Relaxed point defects in Te (P3121)

Each is one defect in a periodic cell, named by the atoms that it adds and removes. Nearby atoms may have rearranged, and its site needn't be the most stable one. Unless it was free, the lattice is the bulk crystal's, which may come from another functional.

One interstitial Ni atom (NiTe54, charge +2), loosely relaxed in r2SCAN+rVV10:
55
Lattice="-13.3977 0 0 -6.6988 -11.6027 0 -6.6988 3.8676 11.8973" pbc="T T T"
Te -18.363 -8.918 0.045
Te -9.552 -8.815 0.019
Te -16.197 -4.968 0.002
Te -11.773 -4.895 0.008
Te -5.105 -1.06 0.043
Te -0.667 -1.127 0.015
Te -9.63 -0.953 0.071
Ni -15.926 -9.817 0.407
Te -16.623 -7.787 1.95
Te -7.782 -7.756 1.995
Te -14.435 -3.874 2.003
Te -5.508 -3.878 1.963
Te -10.017 -3.823 1.982
Te -12.312 -0.045 2.03
Te -3.291 0.002 2.008
Te -12.113 -7.671 2.053
Te -7.855 0.147 2.063
Te -13.962 -6.698 3.944
Te -16.209 -2.832 3.943
Te -11.778 -2.794 3.942
Te -7.241 -2.8 3.887
Te -9.545 -6.71 3.968
Te -14.067 1.026 3.975
Te -5.012 1.068 3.988
Te -18.562 -6.658 4.109
Te -9.635 1.065 4.067
Te -20.589 -4.957 5.886
Te -11.793 -4.956 5.929
Te -22.903 -8.802 6.002
Te -18.57 -8.811 6.031
Te -14.007 -8.833 5.95
Te -16.209 -4.944 5.968
Te -18.456 -1.051 5.963
Te -14.038 -1.085 5.979
Te -9.583 -1.072 5.991
Te -16.673 -7.77 7.929
Te -21.036 -7.724 7.924
Te -12.28 -7.746 7.933
Te -14.446 -3.866 7.945
Te -10.018 -3.862 7.878
Te -18.806 -3.829 7.903
Te -16.686 0.022 7.957
Te -12.252 0.002 7.966
Te -7.755 0.021 7.953
Te -20.619 -2.717 9.789
Te -23.005 -6.671 9.856
Te -18.404 -6.717 9.908
Te -14.036 -6.735 9.9
Te -11.687 -2.855 9.899
Te -16.227 -2.829 9.886
Te -14.008 1.044 9.918
Te -9.529 1.028 9.915
Te -18.461 1.08 9.904
Te -20.45 -4.84 11.791
Te -13.996 -1.09 11.889

One interstitial Ni atom (NiTe54), loosely relaxed in r2SCAN+rVV10:
55
Lattice="-13.3977 0 0 -6.6988 -11.6027 0 -6.6988 3.8676 11.8973" pbc="T T T"
Te -9.53 -8.808 0.027
Te -16.245 -4.981 0.026
Te -11.773 -4.918 0.02
Te -7.317 -4.925 0.023
Te -14.045 -1.115 0.035
Te -5.099 -1.041 0.042
Te -18.313 -8.918 0.051
Ni -15.848 -10.02 0.311
Te -16.551 -7.837 2.005
Te -7.718 -7.759 1.992
Te -14.472 -3.886 2.007
Te -5.533 -3.86 2.001
Te -9.993 -3.849 1.988
Te -12.256 -0.063 2.034
Te -3.285 0.007 2.019
Te -7.891 0.168 2.046
Te -12.133 -7.659 2.066
Te -11.76 -2.824 3.94
Te -7.285 -2.816 3.942
Te -18.406 -6.71 3.951
Te -13.96 -6.674 3.978
Te -9.486 -6.704 3.951
Te -16.228 -2.851 3.961
Te -14.015 1.008 3.978
Te -5.016 1.062 3.979
Te -9.635 1.102 4.055
Te -11.769 -4.941 5.95
Te -22.914 -8.802 5.958
Te -18.5 -8.785 5.974
Te -14.041 -8.815 5.965
Te -16.255 -4.974 5.968
Te -20.704 -4.914 5.959
Te -18.468 -1.05 5.968
Te -14.034 -1.087 5.996
Te -9.601 -1.064 5.99
Te -12.26 -7.751 7.943
Te -21.094 -7.715 7.905
Te -18.901 -3.823 7.91
Te -9.984 -3.802 7.897
Te -16.674 -7.756 7.95
Te -14.465 -3.885 7.952
Te -16.691 0.016 7.959
Te -12.252 0.008 7.975
Te -7.795 0.03 7.951
Te -22.985 -6.592 9.741
Te -20.665 -2.693 9.81
Te -18.427 -6.707 9.907
Te -13.995 -6.732 9.921
Te -11.714 -2.862 9.898
Te -16.21 -2.839 9.902
Te -18.481 1.032 9.893
Te -9.549 1.031 9.927
Te -14.005 1.063 9.927
Te -20.521 -4.796 11.82
Te -16.333 2.939 11.875

One interstitial Ni atom (NiTe54, charge +1, atomic moments summing to 0.8 μB), loosely relaxed in r2SCAN+rVV10:
55
Lattice="-13.3977 0 0 -6.6988 -11.6027 0 -6.6988 3.8676 11.8973" pbc="T T T"
Te -18.346 -8.905 0.033
Te -9.557 -8.811 0.021
Te -16.226 -4.957 0.004
Te -11.766 -4.91 0.014
Te -7.312 -4.947 0.013
Te -14.06 -1.126 0.027
Te -5.098 -1.052 0.042
Te -9.642 -0.943 0.031
Ni -15.928 -9.893 0.402
Te -16.591 -7.768 1.979
Te -7.771 -7.756 1.993
Te -14.458 -3.879 2.003
Te -5.523 -3.868 1.985
Te -9.998 -3.836 1.984
Te -12.294 -0.056 2.036
Te -3.285 0.002 2.016
Te -7.861 0.144 2.043
Te -12.121 -7.661 2.064
Te -11.765 -2.814 3.938
Te -7.264 -2.815 3.92
Te -18.458 -6.734 4
Te -13.964 -6.682 3.963
Te -9.515 -6.694 3.961
Te -16.22 -2.841 3.952
Te -14.038 1.014 3.984
Te -5.013 1.061 3.98
Te -9.625 1.079 4.052
Te -20.653 -4.926 5.933
Te -11.772 -4.945 5.94
Te -22.915 -8.795 5.983
Te -18.519 -8.816 5.989
Te -14.027 -8.823 5.958
Te -16.236 -4.959 5.965
Te -14.034 -1.091 5.989
Te -9.589 -1.063 5.99
Te -18.459 -1.05 5.968
Te -16.663 -7.762 7.944
Te -12.276 -7.755 7.933
Te -21.065 -7.718 7.917
Te -14.463 -3.878 7.949
Te -18.863 -3.823 7.908
Te -9.986 -3.836 7.891
Te -16.68 0.02 7.958
Te -12.247 -0.003 7.973
Te -7.775 0.027 7.951
Te -22.987 -6.652 9.794
Te -20.646 -2.695 9.796
Te -18.412 -6.72 9.898
Te -14.009 -6.738 9.915
Te -11.696 -2.862 9.885
Te -16.219 -2.833 9.892
Te -18.462 1.048 9.9
Te -13.996 1.041 9.929
Te -9.541 1.041 9.916
Te -20.497 -4.785 11.821

One interstitial Al atom (AlTe54, charge +3), relaxed in r2SCAN+rVV10:
55
Lattice="-13.3977 0 0 -6.6988 -11.6027 0 -6.6988 3.8676 11.8973" pbc="T T T"
Te -9.563 -8.833 0.043
Te -7.303 -5.019 0.045
Te -11.779 -4.921 0.025
Te -18.304 -8.717 0.119
Te -5.055 -1.113 0.058
Al -15.805 -9.736 0.236
Te -8.059 0.053 1.917
Te -7.821 -7.769 2.03
Te -5.487 -3.923 2.019
Te -14.456 -3.805 1.997
Te -9.993 -3.833 2.009
Te -12.313 -0.049 2.007
Te -3.235 -0.007 2.021
Te -16.598 -7.549 2.191
Te -12.07 -7.529 2.174
Te -9.554 -6.748 4.018
Te -13.995 -6.532 3.988
Te -7.233 -2.925 3.981
Te -16.23 -2.785 3.955
Te -11.79 -2.774 3.953
Te -14.022 1.023 3.975
Te -9.718 1.046 4.039
Te -5.008 1.027 3.959
Te -18.521 -6.647 4.074
Te -14.092 -8.763 5.895
Te -9.649 -1.119 5.916
Te -22.926 -8.924 6.005
Te -18.505 -8.832 6.02
Te -20.641 -4.966 5.999
Te -16.238 -4.91 5.998
Te -11.772 -4.919 5.974
Te -14.042 -1.121 5.973
Te -18.429 -1.05 5.963
Te -20.995 -7.863 7.908
Te -12.344 -7.753 7.867
Te -9.979 -3.855 7.929
Te -18.839 -3.773 7.944
Te -16.597 -0.008 7.942
Te -7.811 0.062 7.879
Te -16.622 -7.771 7.958
Te -14.453 -3.855 7.967
Te -12.206 -0.063 7.97
Te -20.67 -2.469 9.684
Te -23.014 -7.027 9.769
Te -11.685 -2.741 9.838
Te -18.374 -6.803 9.913
Te -13.978 -6.689 9.906
Te -16.214 -2.832 9.914
Te -18.458 1.017 9.87
Te -9.56 1.102 9.899
Te -13.952 0.941 9.951
Te -20.3 -4.551 11.735
Te -16.533 2.44 11.831
Te -9.522 -1 11.878
Te -7.372 2.763 11.891

One interstitial Al atom (AlTe54, charge +1), relaxed in r2SCAN+rVV10:
55
Lattice="-13.3977 0 0 -6.6988 -11.6027 0 -6.6988 3.8676 11.8973" pbc="T T T"
Te -9.574 -8.827 0.031
Te -11.772 -4.915 0.024
Te -0.694 -1.163 0.003
Te -5.058 -8.636 0.052
Al -16.267 -9.849 1.074
Te -12.294 -7.72 2.049
Te -7.841 -7.741 2.019
Te -10.012 -3.858 1.997
Te -5.56 -3.86 2.04
Te -14.447 -3.823 1.995
Te -12.329 -0.138 2.01
Te -3.236 -0.048 1.985
Te -16.764 -7.205 2.073
Te -7.366 -0.282 2.079
Te -9.351 1.049 3.642
Te -9.576 -6.727 3.975
Te -14.031 -6.644 3.967
Te -11.768 -2.853 3.962
Te -16.223 -2.801 3.959
Te -7.354 -2.774 4.002
Te -13.997 0.976 3.978
Te -4.988 0.991 3.974
Te -18.65 -6.481 4.063
Te -18.413 -8.774 5.896
Te -14.031 -8.848 5.941
Te -22.906 -8.887 5.966
Te -20.769 -4.992 5.988
Te -11.808 -5 5.968
Te -16.257 -4.906 5.999
Te -14.019 -1.154 5.977
Te -9.562 -1.167 6.036
Te -18.446 -1.133 6.002
Te -21.013 -7.849 7.858
Te -12.272 -7.783 7.935
Te -16.658 -7.711 7.909
Te -9.956 -3.874 7.872
Te -18.959 -3.841 7.949
Te -12.125 -0.096 7.891
Te -7.722 -0.075 7.918
Te -14.455 -3.859 7.97
Te -16.649 -0.018 7.981
Te -22.821 -6.549 9.605
Te -20.743 -2.669 9.795
Te -11.741 -2.681 9.793
Te -9.502 1.079 9.831
Te -18.411 -6.75 9.867
Te -13.947 -6.704 9.92
Te -16.233 -2.818 9.909
Te -13.938 1.014 9.859
Te -18.414 1.056 9.908
Te -20.689 -4.915 11.876
Te -14.014 -1.075 11.895
Te -9.586 -0.972 11.871
Te -11.702 2.689 11.885
Te -16.074 3.057 11.893

One interstitial Al atom (AlTe54, charge -1), loosely relaxed in r2SCAN+rVV10:
55
Lattice="-13.3977 0 0 -6.6988 -11.6027 0 -6.6988 3.8676 11.8973" pbc="T T T"
Te -9.555 -8.828 0.003
Te -11.712 -4.906 0.038
Te -13.946 -8.762 0.054
Te -2.915 -4.969 0.057
Te -9.394 -0.643 0.066
Al -16.374 -9.427 1.157
Te -12.358 -0.111 1.908
Te -7.683 -7.748 1.996
Te -14.409 -3.752 1.962
Te -9.943 -3.823 2.011
Te -5.586 -3.828 2.01
Te -3.267 -0.035 1.954
Te -7.404 -0.155 2.073
Te -12.017 -7.656 2.177
Te -16.495 -6.979 2.315
Te -9.403 1.169 3.613
Te -16.205 -2.816 3.916
Te -14.016 0.967 3.906
Te -9.439 -6.718 3.964
Te -18.694 -6.531 4.009
Te -11.7 -2.876 3.982
Te -7.358 -2.741 3.983
Te -4.981 0.985 3.981
Te -13.707 -6.606 4.085
Te -18.502 -8.767 5.851
Te -16.25 -4.908 5.943
Te -22.925 -8.877 5.988
Te -14.064 -8.939 5.963
Te -11.763 -5.126 5.958
Te -7.4 -4.991 5.956
Te -9.607 -1.227 6.049
Te -18.468 -1.144 5.999
Te -14.002 -1.088 5.952
Te -21.044 -7.798 7.879
Te -16.693 -7.711 7.872
Te -14.425 -3.874 7.943
Te -9.895 -3.902 7.931
Te -7.784 -0.058 7.895
Te -12.142 -0.045 7.913
Te -12.344 -7.812 7.956
Te -18.951 -3.839 7.971
Te -16.632 0.014 7.97
Te -22.873 -6.469 9.604
Te -14.283 -6.846 9.782
Te -18.479 -6.731 9.831
Te -9.595 0.967 9.815
Te -13.966 1.052 9.847
Te -11.71 -2.975 9.947
Te -16.181 -2.832 9.886
Te -20.676 -2.744 9.895
Te -18.405 1.048 9.904
Te -11.929 -5.256 11.749
Te -7.537 2.628 11.802
Te -14.023 -1.075 11.886
Te -11.784 2.721 11.86

One interstitial Al atom (AlTe54, charge -3), loosely relaxed in r2SCAN+rVV10:
55
Lattice="-13.3977 0 0 -6.6988 -11.6027 0 -6.6988 3.8676 11.8973" pbc="T T T"
Te -18.452 -9.133 0.037
Te -11.876 -5.229 0.002
Te -16.176 -4.817 0.024
Te -14.105 -9.085 0.123
Al -16.332 -8.857 1.516
Te -7.752 -0.184 1.898
Te -12.23 -0.066 1.933
Te -3.292 0.018 1.909
Te -7.76 -7.69 1.994
Te -10.011 -3.882 1.965
Te -5.689 -3.725 1.978
Te -14.244 -3.637 1.964
Te -12.135 -7.683 2.099
Te -16.481 -6.544 2.559
Te -9.498 1.179 3.648
Te -16.086 -2.74 3.884
Te -7.51 -2.571 3.874
Te -13.96 1.023 3.881
Te -5.029 1.049 3.868
Te -9.537 -6.626 3.955
Te -11.631 -2.848 4.016
Te -18.876 -6.334 4.146
Te -13.6 -6.566 4.158
Te -18.449 -8.696 5.855
Te -16.098 -4.849 5.945
Te -5.188 -1.24 5.873
Te -23.012 -9.017 5.969
Te -7.592 -5.087 5.951
Te -9.625 -1.338 5.99
Te -13.925 -1.104 5.966
Te -14.017 -9.055 6.053
Te -11.692 -5.244 6.108
Te -16.655 -7.644 7.833
Te -7.702 -0.035 7.808
Te -21.191 -7.895 7.885
Te -19.006 -3.807 7.85
Te -16.71 -0.088 7.859
Te -12.086 -0.041 7.895
Te -12.208 -7.859 7.981
Te -14.299 -3.831 7.956
Te -9.812 -3.972 8.083
Te -22.956 -6.77 9.833
Te -14.096 -6.765 9.779
Te -18.435 -6.677 9.782
Te -16.149 -2.783 9.838
Te -20.614 -2.723 9.84
Te -18.418 0.964 9.839
Te -13.957 1.048 9.769
Te -9.456 1.03 9.757
Te -11.594 -2.991 10.011
Te -16.405 2.459 11.81
Te -7.368 2.708 11.819
Te -11.773 2.757 11.821
Te -16.203 -4.946 11.873
Te -14.035 -1.091 11.852

One interstitial Al atom (AlTe54, atomic moments summing to 0.6 μB), loosely relaxed in r2SCAN+rVV10:
55
Lattice="-13.3977 0 0 -6.6988 -11.6027 0 -6.6988 3.8676 11.8973" pbc="T T T"
Te -13.956 -8.778 0.019
Te -9.557 -8.826 0.029
Te -11.741 -4.921 0.023
Te -2.88 -4.909 0.021
Te -9.406 -0.665 0.049
Al -16.361 -9.615 1.135
Te -7.748 -7.742 2.011
Te -14.397 -3.764 1.991
Te -9.97 -3.844 1.987
Te -5.567 -3.841 2.012
Te -12.341 -0.091 1.953
Te -3.252 -0.042 1.971
Te -12.149 -7.691 2.104
Te -7.408 -0.19 2.087
Te -16.557 -7.076 2.217
Te -9.395 1.105 3.672
Te -16.207 -2.79 3.936
Te -14.011 0.994 3.939
Te -9.518 -6.73 3.96
Te -13.881 -6.621 4.025
Te -11.735 -2.885 3.964
Te -7.346 -2.773 3.985
Te -4.982 0.989 3.979
Te -18.623 -6.507 4.057
Te -18.451 -8.757 5.881
Te -11.845 -5.109 5.925
Te -22.924 -8.88 5.991
Te -14.058 -8.936 5.952
Te -7.389 -5.004 5.964
Te -16.233 -4.887 5.976
Te -9.597 -1.233 6.047
Te -18.456 -1.147 5.994
Te -13.993 -1.099 5.963
Te -21.049 -7.804 7.891
Te -12.309 -7.806 7.931
Te -16.646 -7.707 7.91
Te -9.946 -3.89 7.876
Te -7.748 -0.069 7.899
Te -12.138 -0.046 7.91
Te -14.418 -3.851 7.96
Te -18.954 -3.84 7.953
Te -16.634 -0.009 7.977
Te -22.882 -6.452 9.597
Te -14.15 -6.811 9.827
Te -13.96 1.044 9.848
Te -9.539 1.007 9.829
Te -18.427 -6.738 9.859
Te -11.717 -2.855 9.895
Te -16.195 -2.818 9.898
Te -20.704 -2.731 9.85
Te -18.399 1.05 9.908
Te -11.912 -5.072 11.758
Te -14.016 -1.084 11.888
Te -7.46 2.645 11.864
Te -11.754 2.701 11.872

One interstitial Al atom (AlTe54, charge +2, atomic moments summing to 0.6 μB), relaxed in r2SCAN+rVV10:
55
Lattice="-13.3977 0 0 -6.6988 -11.6027 0 -6.6988 3.8676 11.8973" pbc="T T T"
Te -9.585 -8.819 0.017
Te -5.062 -8.655 0.035
Te -11.784 -4.923 0.019
Al -16.3 -9.93 1.143
Te -12.28 -7.717 2.042
Te -7.848 -7.735 2.005
Te -5.526 -3.862 2.003
Te -14.446 -3.826 1.985
Te -10.016 -3.847 1.986
Te -12.359 -0.105 2.018
Te -3.222 -0.034 1.975
Te -16.736 -7.291 2.076
Te -7.322 -0.169 2.07
Te -9.296 0.975 3.792
Te -16.225 -2.802 3.941
Te -9.592 -6.71 3.958
Te -14.019 -6.64 3.968
Te -18.61 -6.522 4.049
Te -11.773 -2.856 3.957
Te -7.294 -2.826 3.974
Te -14.035 1 3.979
Te -4.997 0.993 3.964
Te -22.931 -8.84 5.945
Te -18.411 -8.772 5.891
Te -13.995 -8.805 5.96
Te -20.737 -4.962 5.98
Te -11.824 -4.981 5.956
Te -16.256 -4.902 5.986
Te -9.564 -1.208 6.025
Te -18.452 -1.133 5.994
Te -14.054 -1.145 5.965
Te -21.024 -7.793 7.851
Te -16.649 -7.711 7.901
Te -9.985 -3.86 7.889
Te -12.195 -0.07 7.895
Te -7.721 -0.077 7.919
Te -12.243 -7.742 7.951
Te -14.469 -3.853 7.961
Te -18.94 -3.843 7.962
Te -16.671 -0.007 7.964
Te -22.811 -6.604 9.661
Te -20.741 -2.729 9.828
Te -11.739 -2.698 9.805
Te -9.492 1.079 9.823
Te -18.41 -6.742 9.857
Te -13.96 -6.68 9.913
Te -16.245 -2.819 9.905
Te -18.425 1.044 9.905
Te -13.951 0.999 9.872
Te -20.691 -4.951 11.887
Te -14.011 -1.083 11.889
Te -9.553 -0.974 11.855
Te -11.705 2.725 11.882
Te -7.396 2.742 11.888
Te -16.107 3.031 11.894

One interstitial Co atom (CoTe54, charge +3), loosely relaxed in r2SCAN+rVV10:
55
Lattice="-13.3977 0 0 -6.6988 -11.6027 0 -6.6988 3.8676 11.8973" pbc="T T T"
Te -18.266 -8.923 0.03
Te -9.57 -8.8 0.022
Te -16.191 -5.037 0.01
Te -11.819 -4.911 0.008
Te -0.687 -1.169 0.009
Te -5.117 -1.05 0.046
Te -9.718 -0.751 0.109
Co -15.858 -9.815 0.387
Te -16.557 -7.811 1.967
Te -12.14 -7.655 2.032
Te -7.804 -7.735 2.01
Te -14.45 -3.895 2.012
Te -5.476 -3.913 1.956
Te -10.049 -3.819 1.951
Te -12.351 -0.077 2.047
Te -3.317 0.007 2.005
Te -7.862 0.246 2.069
Te -13.991 -6.682 3.928
Te -11.796 -2.822 3.942
Te -7.201 -2.843 3.88
Te -9.564 -6.675 3.952
Te -16.226 -2.857 3.958
Te -14.074 1.007 4.036
Te -5.025 1.105 3.987
Te -18.569 -6.657 4.133
Te -9.663 1.075 4.119
Te -20.595 -4.962 5.873
Te -11.836 -4.992 5.93
Te -22.903 -8.776 5.993
Te -18.547 -8.807 6.035
Te -14.016 -8.832 5.968
Te -16.22 -4.97 5.988
Te -14.042 -1.124 5.981
Te -9.606 -1.101 5.985
Te -18.46 -1.023 5.965
Te -16.61 -7.77 7.936
Te -20.961 -7.73 7.89
Te -12.274 -7.748 7.937
Te -10.017 -3.888 7.867
Te -18.804 -3.801 7.902
Te -14.454 -3.871 7.957
Te -16.708 0.045 7.959
Te -12.222 -0.023 7.959
Te -7.776 0.016 7.964
Te -20.655 -2.662 9.741
Te -22.895 -6.589 9.788
Te -18.383 -6.727 9.89
Te -14.021 -6.744 9.908
Te -11.659 -2.87 9.902
Te -16.245 -2.82 9.89
Te -13.978 0.985 9.937
Te -9.548 0.999 9.933
Te -18.492 1.092 9.918
Te -20.435 -4.833 11.728
Te -13.983 -1.145 11.895

One interstitial Co atom (CoTe54, charge +1, atomic moments summing to 1.9 μB), relaxed in r2SCAN+rVV10:
55
Lattice="-13.3977 0 0 -6.6988 -11.6027 0 -6.6988 3.8676 11.8973" pbc="T T T"
Te -18.383 -8.808 0.032
Te -9.551 -8.808 0.029
Te -7.306 -4.958 0.015
Te -16.225 -4.935 0.001
Te -11.771 -4.894 0.012
Te -14.049 -1.101 0.031
Te -5.088 -1.057 0.034
Co -15.928 -9.936 0.43
Te -16.622 -7.715 2.031
Te -7.78 -7.748 2.013
Te -14.462 -3.867 2.007
Te -5.512 -3.88 1.988
Te -9.998 -3.83 1.982
Te -12.297 -0.027 2.042
Te -3.295 0.004 2.019
Te -12.16 -7.643 2.052
Te -7.826 0.08 2.069
Te -7.26 -2.859 3.941
Te -11.76 -2.812 3.934
Te -18.461 -6.728 4.005
Te -13.988 -6.67 3.965
Te -9.519 -6.697 3.96
Te -16.226 -2.846 3.961
Te -14.027 1.007 3.993
Te -9.611 1.048 4.045
Te -5.031 1.067 3.977
Te -11.773 -4.937 5.941
Te -22.903 -8.801 5.97
Te -18.486 -8.835 5.976
Te -14.054 -8.818 5.961
Te -16.244 -4.959 5.983
Te -20.672 -4.925 5.955
Te -14.037 -1.105 5.987
Te -9.583 -1.067 5.981
Te -18.47 -1.044 5.97
Te -12.276 -7.757 7.92
Te -21.067 -7.733 7.908
Te -18.878 -3.82 7.917
Te -9.987 -3.847 7.903
Te -7.773 0.026 7.946
Te -16.662 -7.764 7.954
Te -14.465 -3.876 7.955
Te -16.688 0.024 7.953
Te -12.232 -0.024 7.956
Te -22.951 -6.681 9.751
Te -20.66 -2.685 9.799
Te -18.413 -6.728 9.893
Te -13.998 -6.723 9.911
Te -16.22 -2.835 9.9
Te -11.712 -2.818 9.862
Te -13.967 1.011 9.911
Te -9.529 1.05 9.914
Te -18.463 1.061 9.893
Te -20.487 -4.793 11.804
Te -16.292 2.887 11.883

One interstitial Co atom (CoTe54, charge -1), loosely relaxed in r2SCAN+rVV10:
55
Lattice="-13.3977 0 0 -6.6988 -11.6027 0 -6.6988 3.8676 11.8973" pbc="T T T"
Te -18.274 -8.974 0.021
Te -9.501 -8.796 0.036
Te -11.785 -4.955 0.023
Te -7.321 -4.897 0.02
Te -14.074 -1.154 0.038
Te -16.266 -5.093 0.078
Te -5.109 -1.016 0.054
Co -15.831 -9.954 0.296
Te -16.431 -7.959 1.923
Te -7.669 -7.745 2.006
Te -14.494 -3.925 2.015
Te -10.002 -3.858 1.98
Te -5.542 -3.853 2.004
Te -12.262 -0.086 2.034
Te -3.282 0.013 2.029
Te -12.122 -7.696 2.054
Te -7.929 0.251 2.054
Te -11.765 -2.84 3.942
Te -7.299 -2.779 3.927
Te -18.403 -6.67 3.95
Te -13.939 -6.705 3.98
Te -9.474 -6.69 3.956
Te -16.24 -2.871 3.967
Te -14.02 1.012 3.98
Te -5.003 1.076 3.992
Te -9.677 1.162 4.088
Te -22.898 -8.778 5.97
Te -14.042 -8.835 5.974
Te -18.518 -8.712 5.959
Te -16.285 -5.015 5.95
Te -11.76 -4.954 5.95
Te -7.344 -4.891 5.958
Te -14.026 -1.063 6.007
Te -18.47 -1.049 5.968
Te -9.616 -1.046 6.003
Te -21.062 -7.692 7.908
Te -16.658 -7.74 7.932
Te -14.473 -3.897 7.935
Te -18.912 -3.821 7.884
Te -9.946 -3.779 7.883
Te -12.261 -7.768 7.967
Te -16.699 0.014 7.968
Te -12.247 0.044 7.987
Te -7.821 0.044 7.976
Te -23.015 -6.556 9.745
Te -20.663 -2.694 9.806
Te -14.033 -6.766 9.921
Te -18.413 -6.683 9.908
Te -16.203 -2.851 9.888
Te -11.69 -2.89 9.896
Te -18.496 1.012 9.905
Te -14.021 1.108 9.93
Te -9.572 1.002 9.951
Te -20.492 -4.878 11.758
Te -16.338 3.005 11.887

One interstitial Co atom (CoTe54, atomic moments summing to 1.1 μB), loosely relaxed in r2SCAN+rVV10:
55
Lattice="-13.3977 0 0 -6.6988 -11.6027 0 -6.6988 3.8676 11.8973" pbc="T T T"
Te -18.293 -8.912 0.032
Te -9.541 -8.803 0.037
Te -16.237 -4.982 0.01
Te -11.785 -4.942 0.022
Te -7.318 -4.93 0.023
Te -14.051 -1.131 0.039
Te -9.658 -0.912 0.02
Te -5.1 -1.036 0.051
Co -15.859 -9.988 0.336
Te -16.534 -7.832 1.949
Te -7.73 -7.753 2.006
Te -14.471 -3.892 2.003
Te -10.008 -3.87 1.991
Te -5.525 -3.867 1.994
Te -12.263 -0.076 2.04
Te -3.272 0.01 2.026
Te -12.141 -7.669 2.062
Te -7.872 0.158 2.061
Te -11.769 -2.828 3.937
Te -7.274 -2.835 3.932
Te -18.401 -6.713 3.977
Te -13.969 -6.682 3.964
Te -9.498 -6.694 3.957
Te -16.224 -2.854 3.96
Te -14.027 1.009 3.986
Te -5.002 1.074 3.98
Te -9.644 1.129 4.056
Te -22.905 -8.785 5.979
Te -18.511 -8.776 5.964
Te -14.044 -8.823 5.961
Te -16.255 -4.979 5.97
Te -11.768 -4.942 5.95
Te -7.316 -4.923 5.954
Te -14.036 -1.086 5.999
Te -18.464 -1.047 5.965
Te -9.604 -1.049 5.987
Te -16.663 -7.751 7.949
Te -12.273 -7.772 7.937
Te -21.068 -7.699 7.92
Te -18.897 -3.825 7.9
Te -9.972 -3.785 7.882
Te -14.47 -3.882 7.955
Te -16.698 0.014 7.966
Te -12.248 0.023 7.974
Te -7.799 0.035 7.955
Te -22.983 -6.605 9.746
Te -20.667 -2.691 9.796
Te -18.41 -6.705 9.908
Te -13.992 -6.747 9.922
Te -11.694 -2.854 9.873
Te -16.217 -2.837 9.901
Te -18.495 1.018 9.9
Te -9.551 1.048 9.927
Te -14 1.062 9.934
Te -20.52 -4.814 11.799

One interstitial Co atom (CoTe54, charge +2, atomic moments summing to 1.2 μB), loosely relaxed in r2SCAN+rVV10:
55
Lattice="-13.3977 0 0 -6.6988 -11.6027 0 -6.6988 3.8676 11.8973" pbc="T T T"
Te -18.441 -8.805 0.031
Te -9.541 -8.807 0.032
Te -7.294 -4.965 0
Te -16.213 -4.946 -0.001
Te -11.772 -4.897 0.005
Te -5.109 -1.064 0.04
Te -0.654 -1.1 0.021
Te -9.578 -0.987 0.005
Co -15.947 -9.864 0.449
Te -16.69 -7.718 2.007
Te -12.151 -7.656 2.048
Te -7.773 -7.736 2.017
Te -14.451 -3.87 2.004
Te -5.5 -3.902 1.977
Te -10.009 -3.822 1.967
Te -12.301 -0.016 2.031
Te -3.31 0.001 2.004
Te -7.808 0.083 2.077
Te -7.233 -2.864 3.936
Te -11.761 -2.8 3.94
Te -13.993 -6.686 3.95
Te -9.524 -6.695 3.971
Te -16.217 -2.846 3.958
Te -14.037 1.031 3.982
Te -5.031 1.071 3.99
Te -18.518 -6.698 4.054
Te -9.598 1.044 4.052
Te -20.648 -4.939 5.947
Te -11.796 -4.947 5.936
Te -22.904 -8.788 5.986
Te -18.523 -8.831 5.988
Te -14.03 -8.829 5.95
Te -16.231 -4.953 5.978
Te -14.036 -1.1 5.976
Te -9.564 -1.076 5.975
Te -18.462 -1.047 5.969
Te -16.679 -7.778 7.932
Te -21.044 -7.739 7.93
Te -12.286 -7.746 7.925
Te -10.019 -3.878 7.894
Te -18.831 -3.83 7.913
Te -16.691 0.022 7.95
Te -12.236 -0.013 7.946
Te -7.756 0.025 7.942
Te -14.452 -3.88 7.951
Te -22.957 -6.709 9.786
Te -20.633 -2.705 9.79
Te -18.405 -6.725 9.906
Te -14.007 -6.716 9.904
Te -16.217 -2.839 9.9
Te -11.719 -2.807 9.87
Te -13.975 1.023 9.908
Te -9.523 1.033 9.916
Te -18.446 1.087 9.913
Te -20.463 -4.805 11.795
